Relaxed crystal structures

Mg15PdGa32O64 (C2/m), relaxed in r2SCAN:
{"group": "I2/m", "cell": {"a": 11.626, "b": 11.805, "c": 16.606, "beta": 89.95}, "sites": [["Pd", "2a", 0, 0, 0], ["Mg", "2b", 0, 0.5, 0], ["Mg", "2d", 0.5, 0, 0], ["Mg", "2c", 0.5, 0.5, 0], ["Mg", "4i", 0.2489, 0, 0.0011], ["Mg", "4i", 0.2506, 0, 0.4995], ["Mg", "4e", 0.25, 0.25, 0.25], ["Mg", "4f", 0.25, 0.25, 0.75], ["Mg", "8j", -0.0002, 0.2504, 0.2517], ["Ga", "8j", 0.1232, 0.1234, 0.1297], ["Ga", "8j", 0.6261, 0.1244, 0.1245], ["Ga", "8j", 0.1257, 0.1256, 0.6236], ["Ga", "8j", 0.6252, 0.1253, 0.6254], ["Ga", "4i", 0.3758, 0, 0.1925], ["Ga", "4i", 0.8723, 0, 0.1974], ["Ga", "4i", 0.3753, 0, 0.6924], ["Ga", "4i", 0.8758, 0, 0.6918], ["Ga", "8j", 0.3743, 0.2493, 0.058], ["Ga", "8j", 0.8765, 0.2509, 0.0582], ["O", "8j", 0.1246, 0.1218, 0.0087], ["O", "8j", 0.6263, 0.1198, 0.006], ["O", "8j", 0.1256, 0.1207, 0.5056], ["O", "8j", 0.6243, 0.121, 0.5067], ["O", "8j", 0.1273, 0.1328, 0.2483], ["O", "8j", 0.6254, 0.129, 0.2431], ["O", "8j", 0.1268, 0.1313, 0.7408], ["O", "8j", 0.6242, 0.1293, 0.7437], ["O", "4i", 0.0137, 0, 0.1465], ["O", "4i", 0.5075, 0, 0.1241], ["O", "4i", 0.0078, 0, 0.6237], ["O", "4i", 0.5067, 0, 0.6243], ["O", "4i", 0.243, 0, 0.1255], ["O", "4i", 0.7455, 0, 0.1243], ["O", "4i", 0.2443, 0, 0.6236], ["O", "4i", 0.7426, 0, 0.6242], ["O", "8j", 0.2417, 0.2486, 0.1254], ["O", "8j", 0.7444, 0.249, 0.1248], ["O", "8j", 0.0063, 0.2493, 0.1269], ["O", "8j", 0.5075, 0.2489, 0.1243]]}
